Relaxed structures from a DFT study of a vacancy of Al paired with O in place of N at the 180° domain wall on (10-10) in wurtzite AlN

They can include metastable forms and reference structures, such as a clean host or a free molecule. Learned potentials proposed many of the starting structures, and made any amorphous part.

The defect with the wall at one place (Al107N107O, charge -2), relaxed in r2SCAN+rVV10:
215
Lattice="9.9454 0 0 0 9.3111 0 -0.0006 1.5534 24.2525" pbc="T T T"
N 2.721 2.243 0.947
Al 4.64 2.243 0.939
N 7.691 2.243 0.945
Al 9.611 2.243 0.943
Al 4.643 5.346 0.943
N 7.688 5.346 0.945
Al 9.608 5.346 0.95
N 2.721 8.45 0.948
Al 4.64 8.45 0.94
N 7.691 8.45 0.946
Al 9.611 8.45 0.944
N 2.724 5.346 0.951
N 0.249 0.691 1.822
Al 2.137 0.691 1.798
N 5.222 0.691 1.819
Al 7.109 0.691 1.797
N 0.249 3.793 1.824
Al 2.137 3.794 1.799
N 5.222 3.793 1.821
Al 7.109 3.794 1.798
N 0.249 6.899 1.824
Al 2.137 6.898 1.799
N 5.222 6.899 1.821
Al 7.109 6.898 1.798
N 2.727 0.691 3.604
Al 4.624 0.691 3.607
N 7.699 0.691 3.604
Al 9.596 0.691 3.608
N 2.727 3.794 3.605
Al 4.623 3.794 3.608
N 7.699 3.794 3.605
Al 9.596 3.794 3.61
N 2.727 6.899 3.606
Al 4.623 6.899 3.608
N 7.699 6.898 3.606
Al 9.596 6.899 3.61
N 0.24 2.242 4.5
Al 2.137 2.243 4.491
N 5.213 2.242 4.5
Al 7.109 2.243 4.492
N 0.24 5.346 4.499
Al 2.137 5.346 4.49
N 5.213 5.346 4.499
Al 7.11 5.346 4.491
N 0.24 8.451 4.499
Al 2.137 8.451 4.489
N 5.213 8.451 4.499
Al 7.11 8.451 4.491
N 2.736 2.243 6.284
Al 4.623 2.243 6.301
N 7.707 2.243 6.286
Al 9.595 2.243 6.301
N 2.736 5.345 6.282
Al 4.624 5.346 6.3
N 7.707 5.346 6.286
Al 9.595 5.345 6.298
N 2.736 8.452 6.282
Al 4.624 8.451 6.3
N 7.707 8.451 6.285
Al 9.595 8.452 6.298
N 0.235 6.899 7.146
N 0.233 0.691 7.155
Al 2.152 0.692 7.157
N 5.206 0.691 7.158
Al 7.126 0.692 7.161
N 0.233 3.795 7.155
Al 2.152 3.794 7.156
N 5.206 3.794 7.158
Al 7.126 3.794 7.161
Al 2.154 6.899 7.15
N 5.206 6.899 7.155
Al 7.126 6.899 7.159
Al 0.331 0.692 9.044
N 2.252 0.692 9.024
Al 5.305 0.692 9.047
N 7.224 0.693 9.031
Al 0.331 3.794 9.044
N 2.252 3.795 9.024
Al 5.305 3.794 9.046
N 7.224 3.794 9.03
Al 0.333 6.899 9.03
N 2.254 6.899 9.017
Al 5.306 6.899 9.042
N 7.223 6.899 9.028
Al 2.829 2.243 9.905
N 4.718 2.243 9.901
Al 7.806 2.243 9.913
N 9.692 2.243 9.895
Al 2.833 5.349 9.896
N 4.72 5.348 9.896
Al 7.805 5.346 9.907
N 9.691 5.353 9.882
Al 2.833 8.449 9.896
N 4.72 8.449 9.896
N 9.691 8.444 9.882
Al 7.805 8.451 9.907
Al 0.331 2.243 11.722
N 2.233 2.243 11.685
Al 5.314 2.243 11.715
N 7.208 2.243 11.697
Al 5.314 5.347 11.708
N 7.206 5.346 11.69
Al 0.342 5.355 11.693
N 2.239 5.354 11.673
Al 0.342 8.443 11.693
N 2.239 8.444 11.674
Al 5.314 8.45 11.708
N 7.206 8.452 11.69
N 9.693 3.822 12.542
N 9.693 9.976 12.542
Al 2.814 3.8 12.59
N 4.715 3.801 12.574
Al 7.806 3.793 12.614
Al 2.82 6.899 12.592
N 4.718 6.899 12.582
Al 7.794 6.899 12.598
N 9.692 6.899 12.571
Al 2.814 9.997 12.59
N 4.715 9.997 12.574
Al 7.806 10.005 12.614
Al 0.311 3.779 14.393
N 2.217 3.815 14.355
Al 5.304 3.794 14.389
N 7.186 3.799 14.392
Al 0.328 6.899 14.389
N 2.229 6.899 14.367
Al 5.298 6.899 14.394
N 7.193 6.899 14.373
Al 0.311 10.019 14.393
N 2.217 9.983 14.355
Al 5.304 10.004 14.389
N 7.186 9.999 14.392
N 9.645 2.244 15.068
Al 2.735 2.244 15.244
N 4.701 2.244 15.201
Al 7.862 2.244 15.278
Al 2.803 5.345 15.28
N 4.702 5.348 15.273
Al 7.793 5.346 15.282
N 9.681 5.356 15.257
N 9.681 8.442 15.257
Al 2.803 8.454 15.28
N 4.702 8.45 15.273
Al 7.793 8.452 15.282
N 2.69 2.244 17.067
Al 4.676 2.244 17.069
O 7.318 2.244 17.065
Al 0.306 5.314 17.079
Al 5.304 5.345 17.074
N 7.188 5.337 17.058
N 2.217 5.362 17.057
N 2.217 8.436 17.057
Al 0.306 8.484 17.079
Al 5.304 8.454 17.074
N 7.187 8.461 17.058
Al 7.814 6.899 17.945
N 9.695 6.899 17.946
Al 2.737 3.823 17.98
Al 7.867 3.796 17.96
N 4.704 3.854 18.005
Al 2.805 6.899 17.953
N 4.709 6.899 17.966
N 4.704 9.944 18.005
Al 2.736 9.976 17.98
Al 7.867 10.002 17.96
N 9.654 3.935 18.057
N 9.653 9.863 18.058
Al 0.31 3.793 19.733
Al 0.316 6.899 19.737
Al 5.306 6.899 19.748
Al 0.31 10.005 19.733
N 2.221 3.8 19.792
Al 5.307 3.797 19.753
N 7.191 3.781 19.758
N 2.229 6.899 19.762
N 7.207 6.899 19.753
N 2.221 9.999 19.791
Al 5.307 10.001 19.753
N 7.191 10.017 19.758
Al 2.815 2.244 20.641
Al 7.804 2.244 20.637
Al 2.819 5.35 20.646
Al 7.815 5.34 20.623
Al 2.819 8.449 20.646
Al 7.815 8.459 20.623
N 4.711 2.244 20.665
N 9.688 2.244 20.686
N 4.718 5.353 20.67
N 9.698 5.361 20.699
N 4.718 8.446 20.67
N 9.698 8.437 20.699
Al 0.343 2.244 22.448
Al 5.316 2.244 22.442
Al 5.32 5.349 22.446
N 7.206 5.347 22.447
Al 5.32 8.45 22.446
N 7.206 8.452 22.447
N 2.233 2.244 22.462
N 7.202 2.244 22.456
Al 0.346 5.353 22.457
N 2.236 5.351 22.463
Al 0.346 8.446 22.457
N 2.236 8.448 22.464
Al 2.818 3.796 23.307
N 4.739 3.796 23.327
Al 7.795 3.797 23.302
N 9.714 3.796 23.337
Al 2.822 6.9 23.312
N 4.743 6.899 23.333
Al 7.798 6.9 23.299
N 9.715 6.899 23.349
Al 2.818 10.003 23.307
N 4.739 10.003 23.327
Al 7.795 10.002 23.302
N 9.714 10.003 23.337

The defect with the wall at one place (Al107N107O, charge -2), relaxed in r2SCAN+rVV10:
215
Lattice="9.9454 0 0 0 9.3111 0 -0.0006 1.5534 24.2525" pbc="T T T"
N 2.719 2.242 0.937
N 7.687 2.242 0.932
Al 9.609 2.242 0.943
N 2.718 5.347 0.939
N 7.689 5.346 0.937
N 2.718 8.448 0.939
N 7.689 8.448 0.937
Al 4.636 2.242 0.955
Al 4.636 5.347 0.957
Al 9.611 5.347 0.956
Al 4.636 8.448 0.957
Al 9.611 8.448 0.955
N 0.25 0.696 1.794
Al 2.137 0.69 1.816
N 5.222 0.69 1.81
Al 7.109 0.69 1.812
N 0.25 3.788 1.794
Al 2.137 3.794 1.817
N 5.222 3.794 1.81
Al 7.109 3.794 1.812
N 0.249 6.897 1.807
Al 2.135 6.897 1.822
N 5.224 6.897 1.813
Al 7.113 6.897 1.82
N 2.736 0.689 3.597
Al 4.627 0.688 3.623
N 7.702 0.693 3.594
Al 9.6 0.697 3.606
N 2.736 3.795 3.597
Al 4.627 3.796 3.623
N 7.702 3.791 3.594
Al 9.6 3.787 3.606
N 2.732 6.897 3.604
Al 4.626 6.897 3.627
N 7.71 6.897 3.602
Al 9.612 6.897 3.634
N 0.25 2.242 4.481
Al 2.148 2.242 4.508
N 5.223 2.242 4.494
Al 7.121 2.242 4.505
N 0.244 5.319 4.457
Al 2.135 5.347 4.525
N 5.231 5.345 4.493
Al 7.13 5.346 4.513
Al 2.135 8.448 4.525
N 5.231 8.45 4.493
Al 7.13 8.449 4.513
N 0.244 8.476 4.457
N 2.743 2.242 6.283
Al 4.634 2.242 6.304
N 7.716 2.242 6.279
Al 9.621 2.242 6.301
N 2.762 5.338 6.288
Al 4.641 5.35 6.306
N 7.713 5.342 6.295
Al 9.631 5.368 6.311
Al 4.641 8.445 6.306
Al 9.631 8.428 6.311
N 2.762 8.457 6.288
N 7.713 8.453 6.295
N 0.298 6.898 6.983
N 0.26 0.697 7.168
Al 2.153 0.683 7.196
N 5.238 0.694 7.182
Al 7.133 0.692 7.187
N 0.26 3.787 7.168
Al 2.153 3.801 7.196
N 5.238 3.791 7.182
Al 7.133 3.792 7.187
Al 2.087 6.898 7.208
N 5.254 6.898 7.178
Al 7.161 6.898 7.188
N 2.761 0.692 8.973
Al 4.641 0.686 8.983
N 7.712 0.68 8.965
Al 9.635 0.65 8.989
N 2.761 3.793 8.973
Al 4.641 3.798 8.983
N 7.712 3.804 8.965
Al 9.635 3.834 8.989
N 2.764 6.898 8.976
Al 4.644 6.898 8.98
O 7.467 6.898 8.977
N 0.237 2.242 9.849
Al 2.126 2.242 9.853
N 5.242 2.242 9.876
Al 7.143 2.242 9.859
N 5.252 5.341 9.88
Al 7.16 5.345 9.871
Al 2.081 5.364 9.858
Al 2.081 8.432 9.858
N 5.252 8.454 9.88
Al 7.16 8.451 9.871
N 0.287 5.21 9.962
N 0.287 8.586 9.962
Al 9.628 2.243 11.643
Al 9.631 5.351 11.632
Al 9.631 8.445 11.632
N 2.731 2.243 11.665
Al 4.631 2.243 11.655
N 7.716 2.243 11.664
Al 4.638 5.348 11.655
N 2.756 5.351 11.678
N 7.709 5.357 11.67
N 2.756 8.445 11.678
Al 4.638 8.448 11.655
N 7.709 8.439 11.67
Al 2.126 3.804 12.532
Al 7.126 3.796 12.54
Al 2.142 6.898 12.539
Al 2.126 9.992 12.532
Al 7.126 10 12.54
N 0.238 3.783 12.604
N 5.228 3.791 12.567
N 0.251 6.898 12.591
N 5.23 6.898 12.573
Al 7.122 6.898 12.552
N 0.238 10.013 12.604
N 5.228 10.005 12.567
Al 4.621 3.794 14.347
Al 4.621 6.898 14.349
Al 4.621 10.002 14.347
N 2.735 3.793 14.357
N 7.704 3.795 14.36
Al 9.595 3.79 14.362
N 2.736 6.898 14.365
N 7.709 6.898 14.365
Al 9.601 6.898 14.353
N 2.735 10.003 14.357
N 7.704 10.002 14.36
Al 9.595 10.006 14.362
Al 2.143 2.243 15.208
N 5.2 2.243 15.232
Al 7.119 2.243 15.21
N 0.226 5.346 15.245
Al 2.146 5.345 15.209
N 5.203 5.346 15.232
Al 7.122 5.346 15.212
N 0.226 8.451 15.245
Al 2.146 8.452 15.209
N 5.202 8.451 15.232
Al 7.122 8.45 15.212
N 0.223 2.243 15.255
Al 0.332 2.243 17.11
N 2.251 2.243 17.107
Al 5.3 2.243 17.098
N 7.219 2.243 17.104
Al 0.33 5.346 17.104
N 2.25 5.346 17.107
Al 5.301 5.346 17.098
N 7.22 5.346 17.105
Al 0.331 8.45 17.104
N 2.25 8.451 17.106
Al 5.301 8.45 17.097
N 7.22 8.451 17.105
Al 2.832 3.795 17.958
N 4.72 3.795 17.979
Al 7.804 3.794 17.958
N 9.692 3.795 17.985
Al 2.832 6.899 17.957
N 4.72 6.898 17.978
Al 7.804 6.899 17.957
N 9.692 6.899 17.983
Al 2.832 10.002 17.958
N 4.72 10.002 17.979
Al 7.804 10.002 17.958
N 9.692 10.001 17.985
Al 0.345 3.795 19.771
N 2.242 3.795 19.767
Al 5.318 3.795 19.768
N 7.214 3.795 19.765
Al 0.345 6.899 19.77
N 2.242 6.899 19.765
Al 5.317 6.899 19.767
N 7.214 6.899 19.765
Al 0.345 10.001 19.771
N 2.242 10.002 19.766
Al 5.318 10.002 19.768
N 7.214 10.002 19.765
Al 2.831 2.243 20.652
N 4.728 2.243 20.66
Al 7.804 2.243 20.651
N 9.701 2.242 20.661
Al 2.831 5.347 20.652
N 4.728 5.347 20.66
Al 7.804 5.347 20.651
N 9.701 5.348 20.661
N 9.701 8.45 20.662
Al 2.832 8.45 20.652
N 4.728 8.45 20.66
Al 7.804 8.45 20.652
N 2.234 2.243 22.447
N 7.205 2.242 22.445
N 2.234 5.347 22.447
N 7.205 5.348 22.445
N 2.234 8.45 22.447
N 7.206 8.45 22.446
Al 0.345 2.242 22.461
Al 5.317 2.242 22.462
Al 0.345 5.348 22.461
Al 5.317 5.348 22.462
Al 0.345 8.45 22.463
Al 5.318 8.45 22.462
Al 2.817 3.795 23.321
N 4.736 3.795 23.319
Al 7.786 3.795 23.316
N 9.704 3.795 23.31
Al 2.816 6.899 23.323
N 4.736 6.899 23.321
Al 7.789 6.899 23.32
N 9.707 6.899 23.319
Al 2.816 10.002 23.322
N 4.736 10.002 23.321
Al 7.789 10.002 23.32
N 9.707 10.002 23.319

The defect with the wall at one place (Al107N107O, charge -2), relaxed in r2SCAN+rVV10:
215
Lattice="9.9454 0 0 0 9.3111 0 -0.0006 1.5534 24.2525" pbc="T T T"
N 2.716 2.241 0.937
Al 4.636 2.241 0.948
N 7.687 2.241 0.938
Al 9.607 2.24 0.947
N 2.716 5.347 0.936
Al 4.636 5.347 0.948
N 7.687 5.347 0.938
Al 9.607 5.348 0.947
N 2.716 8.449 0.938
Al 4.636 8.449 0.949
N 7.687 8.449 0.939
Al 9.607 8.449 0.949
N 0.246 0.689 1.81
Al 2.133 0.689 1.806
N 5.219 0.69 1.811
Al 7.107 0.689 1.81
N 0.246 3.794 1.801
Al 2.133 3.794 1.801
N 5.219 3.794 1.807
Al 7.106 3.794 1.806
N 0.246 6.898 1.81
Al 2.133 6.898 1.806
N 5.219 6.898 1.812
Al 7.107 6.898 1.81
N 2.726 0.689 3.595
Al 4.623 0.689 3.617
N 7.698 0.689 3.6
Al 9.596 0.688 3.618
N 2.728 3.794 3.589
Al 4.623 3.794 3.612
N 7.697 3.794 3.596
Al 9.593 3.794 3.603
N 2.726 6.899 3.595
Al 4.623 6.899 3.617
N 7.698 6.899 3.6
Al 9.596 6.9 3.618
N 0.24 2.248 4.474
Al 2.135 2.244 4.492
N 5.215 2.244 4.487
Al 7.11 2.241 4.501
N 0.24 5.34 4.474
Al 2.135 5.344 4.492
N 5.215 5.344 4.487
Al 7.11 5.347 4.501
N 0.237 8.449 4.492
Al 2.132 8.45 4.501
N 5.216 8.449 4.493
Al 7.114 8.45 4.51
N 2.743 2.249 6.266
Al 4.625 2.243 6.302
N 7.706 2.243 6.283
Al 9.598 2.248 6.291
N 2.743 5.34 6.267
Al 4.625 5.345 6.302
N 7.706 5.345 6.283
Al 9.597 5.34 6.291
N 2.74 8.45 6.277
Al 4.625 8.45 6.311
N 7.709 8.45 6.293
Al 9.601 8.45 6.332
N 0.251 0.716 7.109
Al 2.145 0.7 7.148
N 5.21 0.696 7.145
N 0.237 3.794 7.137
N 0.251 6.872 7.109
Al 2.145 6.888 7.148
N 5.21 6.892 7.145
Al 7.13 0.69 7.183
Al 2.151 3.794 7.155
N 5.205 3.794 7.152
Al 7.123 3.794 7.168
Al 7.13 6.898 7.183
Al 0.314 0.676 9.039
N 2.243 0.709 9.004
Al 5.293 0.693 9.046
Al 0.326 3.794 9.04
N 2.248 3.794 9.016
Al 5.292 3.794 9.049
N 7.208 3.794 9.03
Al 0.314 6.912 9.039
N 2.243 6.879 9.004
Al 5.293 6.896 9.046
N 7.188 0.696 9.052
N 7.188 6.893 9.052
N 9.633 8.45 9.662
N 4.698 8.45 9.827
Al 2.813 2.241 9.899
N 4.7 2.245 9.903
Al 7.803 2.24 9.902
N 9.681 2.25 9.879
Al 2.813 5.348 9.899
N 4.7 5.344 9.903
Al 7.803 5.349 9.902
N 9.681 5.339 9.879
Al 2.758 8.45 9.859
Al 7.862 8.45 9.887
Al 0.311 2.21 11.706
Al 5.311 2.241 11.704
N 7.192 2.233 11.683
N 2.219 2.258 11.68
N 2.219 5.331 11.68
Al 5.311 5.348 11.704
Al 0.311 5.379 11.706
N 7.192 5.356 11.683
N 2.693 8.45 11.689
Al 4.673 8.45 11.7
O 7.325 8.45 11.686
Al 2.804 3.795 12.577
N 4.71 3.795 12.591
Al 7.813 3.795 12.57
N 9.695 3.795 12.568
N 4.705 6.838 12.629
Al 2.734 6.871 12.603
Al 7.867 6.899 12.582
Al 2.734 10.029 12.603
Al 7.867 10.001 12.582
N 4.705 10.062 12.629
N 9.656 0.827 12.677
N 9.656 6.762 12.677
Al 0.315 3.795 14.36
N 2.227 3.795 14.386
Al 5.306 3.795 14.372
N 7.205 3.795 14.378
Al 0.309 6.901 14.354
N 2.219 6.894 14.415
Al 5.307 6.897 14.376
N 7.191 6.913 14.381
Al 0.309 9.999 14.354
N 2.219 10.006 14.415
Al 5.307 10.004 14.376
N 7.191 9.987 14.381
Al 2.812 2.245 15.275
N 4.715 2.248 15.293
Al 7.808 2.235 15.253
N 9.694 2.256 15.321
Al 2.812 5.345 15.275
N 4.715 5.341 15.293
N 9.694 5.333 15.321
Al 7.808 5.355 15.253
Al 2.808 8.45 15.27
N 4.707 8.45 15.287
Al 7.798 8.45 15.266
N 9.685 8.45 15.309
Al 0.336 2.248 17.074
N 2.237 2.246 17.091
Al 5.311 2.244 17.062
N 7.207 2.242 17.073
Al 0.336 5.342 17.074
N 2.237 5.343 17.091
Al 5.311 5.345 17.063
N 7.207 5.348 17.073
Al 0.335 8.45 17.066
N 2.235 8.45 17.089
Al 5.307 8.45 17.059
N 7.203 8.45 17.082
Al 2.828 3.795 17.967
N 4.725 3.795 17.981
Al 7.801 3.795 17.952
N 9.696 3.795 17.997
Al 2.825 6.898 17.962
N 4.723 6.898 17.977
Al 7.799 6.898 17.955
N 9.696 6.898 17.986
Al 2.825 10.003 17.961
N 4.723 10.003 17.976
Al 7.799 10.003 17.955
N 9.696 10.003 17.986
Al 0.34 3.795 19.767
N 2.24 3.795 19.774
Al 5.315 3.795 19.758
N 7.212 3.795 19.765
Al 0.34 6.899 19.761
N 2.24 6.898 19.771
Al 5.313 6.899 19.755
N 7.212 6.898 19.766
Al 0.34 10.002 19.76
N 2.24 10.003 19.77
Al 5.313 10.002 19.755
N 7.212 10.003 19.765
Al 2.832 2.243 20.649
Al 7.804 2.243 20.645
Al 2.832 5.347 20.65
Al 7.805 5.346 20.646
Al 2.832 8.451 20.648
Al 7.804 8.451 20.645
N 4.727 2.243 20.663
N 9.699 2.242 20.669
N 4.727 5.347 20.663
N 9.699 5.348 20.669
N 4.727 8.451 20.662
N 9.699 8.451 20.666
N 2.233 2.243 22.45
N 7.206 2.243 22.447
N 7.206 5.347 22.448
N 2.233 8.451 22.449
N 7.206 8.451 22.447
Al 0.345 2.242 22.457
Al 5.318 2.243 22.454
Al 0.345 5.348 22.458
N 2.233 5.347 22.451
Al 5.318 5.347 22.454
Al 0.345 8.451 22.456
Al 5.318 8.451 22.453
Al 2.817 3.795 23.314
N 4.737 3.795 23.321
Al 7.789 3.795 23.313
N 9.708 3.795 23.322
Al 2.817 6.9 23.313
N 4.737 6.899 23.321
Al 7.789 6.899 23.313
N 9.708 6.9 23.322
Al 2.817 10.002 23.314
N 4.737 10.002 23.322
Al 7.789 10.003 23.314
N 9.708 10.002 23.323

The defect with the wall at one place (Al107N107O, charge -2), relaxed in r2SCAN+rVV10:
215
Lattice="9.9454 0 0 0 9.3111 0 -0.0006 1.5534 24.2525" pbc="T T T"
N 2.708 2.241 0.937
Al 4.628 2.241 0.95
N 7.679 2.241 0.936
Al 9.6 2.24 0.947
N 2.708 5.346 0.937
Al 4.628 5.346 0.95
N 7.679 5.346 0.936
Al 9.6 5.346 0.947
N 2.708 8.449 0.937
Al 4.628 8.449 0.95
N 7.679 8.449 0.936
Al 9.6 8.449 0.949
N 0.236 0.689 1.81
Al 2.125 0.689 1.808
N 5.209 0.689 1.814
Al 7.098 0.689 1.809
N 0.237 3.793 1.804
Al 2.125 3.793 1.807
N 5.209 3.793 1.813
Al 7.097 3.793 1.807
N 0.236 6.897 1.811
Al 2.125 6.897 1.808
N 5.209 6.897 1.814
Al 7.098 6.897 1.809
N 2.713 0.689 3.598
Al 4.607 0.689 3.618
N 7.685 0.689 3.599
Al 9.582 0.689 3.616
N 2.713 3.793 3.597
Al 4.607 3.793 3.618
N 7.683 3.794 3.597
Al 9.58 3.793 3.605
N 2.713 6.898 3.598
Al 4.607 6.898 3.618
N 7.685 6.898 3.599
Al 9.582 6.898 3.616
N 0.225 2.247 4.479
Al 2.124 2.24 4.506
N 5.198 2.241 4.495
Al 7.096 2.241 4.506
N 0.225 5.34 4.479
Al 2.124 5.346 4.506
N 5.198 5.346 4.495
Al 7.096 5.346 4.506
N 0.224 8.449 4.49
Al 2.121 8.449 4.51
N 5.2 8.449 4.496
Al 7.1 8.449 4.512
N 2.714 2.239 6.283
Al 4.609 2.238 6.307
N 7.679 2.242 6.285
Al 9.581 2.247 6.289
N 2.714 5.349 6.283
Al 4.609 5.349 6.307
N 7.679 5.345 6.285
Al 9.581 5.34 6.289
N 2.71 8.449 6.286
Al 4.606 8.449 6.307
N 7.687 8.449 6.29
Al 9.591 8.449 6.315
N 0.219 0.714 7.144
N 0.219 6.873 7.144
Al 2.108 0.684 7.208
N 5.204 0.687 7.181
Al 7.101 0.686 7.205
N 0.225 3.794 7.164
Al 2.12 3.794 7.185
N 5.198 3.794 7.18
Al 7.092 3.794 7.189
Al 2.108 6.903 7.209
N 5.204 6.9 7.181
Al 7.101 6.901 7.205
N 2.729 0.686 8.973
Al 4.605 0.685 8.996
N 7.685 0.687 8.988
Al 9.595 0.67 8.999
N 2.722 3.794 8.961
Al 4.603 3.794 8.996
N 7.694 3.794 8.965
Al 9.589 3.794 8.988
N 2.729 6.902 8.973
Al 4.605 6.902 8.996
N 7.685 6.901 8.988
Al 9.595 6.918 8.999
N 0.237 8.449 9.683
N 0.222 2.249 9.825
Al 2.131 2.234 9.836
N 5.194 2.244 9.841
Al 7.114 2.242 9.847
N 0.222 5.339 9.825
N 5.194 5.344 9.841
Al 7.115 5.346 9.847
Al 2.131 5.354 9.836
Al 2.02 8.45 9.914
N 5.242 8.45 9.862
Al 7.135 8.45 9.905
N 2.727 8.45 11.618
Al 4.651 8.45 11.638
Al 0.315 2.213 11.727
Al 5.302 2.234 11.731
N 7.209 2.226 11.711
N 2.248 2.257 11.7
N 2.248 5.332 11.7
Al 0.315 5.376 11.727
Al 5.302 5.354 11.731
N 7.209 5.363 11.711
O 7.365 8.45 11.713
Al 2.824 3.794 12.566
N 4.718 3.794 12.592
Al 7.826 3.794 12.559
N 9.698 3.794 12.566
Al 2.755 6.877 12.585
N 4.704 6.858 12.617
Al 7.903 6.9 12.573
Al 2.756 10.023 12.585
N 4.704 10.041 12.618
Al 7.903 10 12.573
N 9.687 0.815 12.676
N 9.687 6.774 12.675
Al 0.33 3.794 14.36
N 2.239 3.795 14.38
Al 5.322 3.794 14.374
N 7.219 3.795 14.374
Al 0.329 6.903 14.355
N 2.237 6.9 14.403
Al 5.322 6.904 14.364
N 7.207 6.914 14.372
Al 0.329 9.997 14.355
N 2.237 10 14.404
Al 5.323 9.996 14.364
N 7.207 9.986 14.372
Al 7.819 2.233 15.247
Al 7.819 5.356 15.247
Al 2.824 2.242 15.265
N 4.728 2.244 15.284
N 9.707 2.255 15.316
Al 2.824 5.346 15.265
N 4.728 5.345 15.284
N 9.707 5.334 15.316
Al 2.824 8.45 15.267
N 4.723 8.45 15.284
N 9.698 8.45 15.308
Al 7.811 8.45 15.261
Al 0.346 2.248 17.071
N 2.248 2.245 17.084
Al 5.32 2.242 17.056
N 7.216 2.241 17.068
Al 0.346 5.342 17.071
N 2.248 5.344 17.084
Al 5.32 5.347 17.056
N 7.216 5.348 17.068
Al 0.345 8.45 17.064
N 2.245 8.45 17.085
Al 5.318 8.45 17.056
N 7.213 8.45 17.078
Al 7.808 3.795 17.947
Al 2.836 3.795 17.96
N 4.734 3.795 17.974
N 9.704 3.795 17.993
Al 2.833 6.898 17.958
N 4.731 6.898 17.973
Al 7.807 6.897 17.952
N 9.704 6.897 17.984
Al 2.833 10.002 17.958
N 4.731 10.002 17.973
Al 7.807 10.003 17.952
N 9.704 10.003 17.984
Al 0.345 3.795 19.764
N 2.245 3.795 19.769
Al 5.318 3.795 19.753
N 7.216 3.795 19.76
Al 0.344 6.898 19.759
N 2.244 6.898 19.767
Al 5.317 6.898 19.752
N 7.216 6.898 19.762
Al 0.344 10.002 19.759
N 2.244 10.003 19.767
Al 5.317 10.002 19.752
N 7.216 10.003 19.762
Al 2.834 2.243 20.647
Al 7.807 2.243 20.643
Al 2.834 5.347 20.647
Al 7.807 5.346 20.643
Al 2.834 8.45 20.646
Al 7.806 8.45 20.642
N 4.73 2.243 20.66
N 9.702 2.242 20.667
N 4.73 5.347 20.66
N 9.702 5.347 20.667
N 4.73 8.45 20.66
N 9.702 8.45 20.664
N 2.232 2.243 22.448
N 7.204 2.243 22.445
N 2.232 5.347 22.448
N 7.204 5.346 22.445
N 2.232 8.45 22.447
N 7.204 8.45 22.444
Al 0.343 2.242 22.457
Al 5.316 2.243 22.453
Al 0.343 5.347 22.457
Al 5.316 5.347 22.454
Al 0.343 8.45 22.455
Al 5.316 8.45 22.453
Al 2.814 3.795 23.314
N 4.734 3.795 23.322
Al 7.785 3.795 23.312
N 9.705 3.794 23.322
Al 2.814 6.899 23.313
N 4.734 6.899 23.322
Al 7.785 6.899 23.311
N 9.705 6.899 23.322
Al 2.814 10.002 23.313
N 4.734 10.002 23.322
Al 7.785 10.002 23.312
N 9.706 10.002 23.323
